Relaxed structures from a DFT study of the aqueous cleavage of the Si-Si bond of SiH(GeH3)2-SiH3 (a cluster model of SiGe) by OH⁻; 3 further explicit waters

They can include metastable forms and fragments. Learned potentials proposed many of the starting structures.

The reactants' complex (2 Ge, 17 H, 4 O and 2 Si atoms, charge -1, singlet), relaxed in B3LYP-D4 in a continuum of water:
25
pbc="F F F"
Ge 0.156 2.407 0.577
Si 1.214 0.264 0.527
Ge 1.755 -0.357 -1.717
Si 3.19 0.366 1.782
O -2.374 0.242 -2.007
O -2.627 0.248 2.028
O -0.802 -3.074 -0.83
O -2.631 -1.407 0.012
H -1.216 2.388 -0.125
H -0.053 2.879 2.032
H 1.051 3.444 -0.135
H 0.317 -0.758 1.128
H 2.541 -1.685 -1.748
H 0.493 -0.537 -2.588
H 2.631 0.735 -2.367
H 3.892 -0.946 1.789
H 2.909 0.752 3.191
H 4.108 1.38 1.197
H -1.423 0.245 -2.191
H -2.637 -0.394 1.239
H -2.555 1.127 1.629
H -0.445 -2.661 -1.63
H -1.519 -2.43 -0.505
H -3.5 -1.827 -0.062
H -2.48 -0.4 -1.227

The products' complex (2 Ge, 17 H, 4 O and 2 Si atoms, charge -1, singlet), relaxed in B3LYP-D4 in a continuum of water:
25
pbc="F F F"
Ge -1.406 -2.231 1.082
Si -1.818 -0.673 -0.719
Ge -2.449 1.403 0.321
Si 1.595 0.94 1.81
O -0.575 -0.511 -1.726
O 3.075 0.497 -1.489
O 0.623 1.812 -1.929
O 1.62 -1.903 -1.422
H -1.087 -1.539 2.429
H -2.624 -3.152 1.356
H -0.208 -3.17 0.788
H -3.062 -1.176 -1.392
H -1.31 1.999 1.184
H -2.833 2.505 -0.7
H -3.666 1.237 1.266
H 1.634 2.262 1.14
H 0.862 1.063 3.094
H 2.982 0.487 2.088
H 0.915 -0.047 0.947
H 2.286 1.068 -1.628
H 2.679 -0.4 -1.414
H 0.353 2.333 -1.159
H 0.124 0.937 -1.838
H 0.749 -1.399 -1.528
H 1.541 -2.341 -0.562

An intermediate (2 Ge, 17 H, 4 O and 2 Si atoms, charge -1, singlet), relaxed in B3LYP-D4 in a continuum of water:
25
pbc="F F F"
Ge 1.186 2.294 0.163
Si -0.183 0.418 -0.389
Ge 0.772 0.943 -3.056
Si -2.216 0.917 -1.413
O -0.674 -0.132 1.233
O 0.876 -3.459 2.565
O 1.511 -0.716 2.801
O -1.569 -2.714 1.361
H 2.677 2.046 -0.168
H 1.131 2.668 1.671
H 0.754 3.553 -0.624
H 0.496 -0.863 -0.702
H 0.314 -0.079 -4.185
H 2.342 0.733 -3.197
H 0.65 2.283 -3.901
H -2.191 2.298 -1.967
H -3.389 0.85 -0.484
H -2.518 -0.021 -2.529
H -1.239 0.48 1.731
H 1.216 -2.545 2.683
H 0.009 -3.316 2.125
H 0.73 -0.458 2.25
H 2.279 -0.406 2.298
H -1.666 -3.011 0.443
H -1.299 -1.764 1.292

An intermediate (2 Ge, 17 H, 4 O and 2 Si atoms, charge -1, singlet), relaxed in B3LYP-D4 in a continuum of water:
25
pbc="F F F"
Ge -2.693 1.354 0.656
Si -0.461 0.657 1.171
Ge -0.479 -1.438 2.319
Si -0.26 2.775 -2.301
O 2.091 -3.174 -0.066
O -0.023 -2.002 -1.561
O 2.974 -0.564 0.03
O 0.439 0.465 -0.223
H -2.771 2.824 0.19
H -3.292 0.47 -0.459
H -3.596 1.214 1.903
H 0.166 1.68 2.056
H -1.252 -2.508 1.52
H -1.17 -1.28 3.692
H 0.949 -1.97 2.567
H -1.61 2.669 -3
H 0.58 3.134 -3.521
H -0.427 4.181 -1.74
H 1.731 -3.342 0.819
H 0.076 -1.112 -1.164
H 0.657 -2.528 -1.087
H 3.504 -0.326 -0.745
H 2.484 -2.269 -0.002
H 0.282 1.214 -0.946
H 2.1 -0.124 -0.11
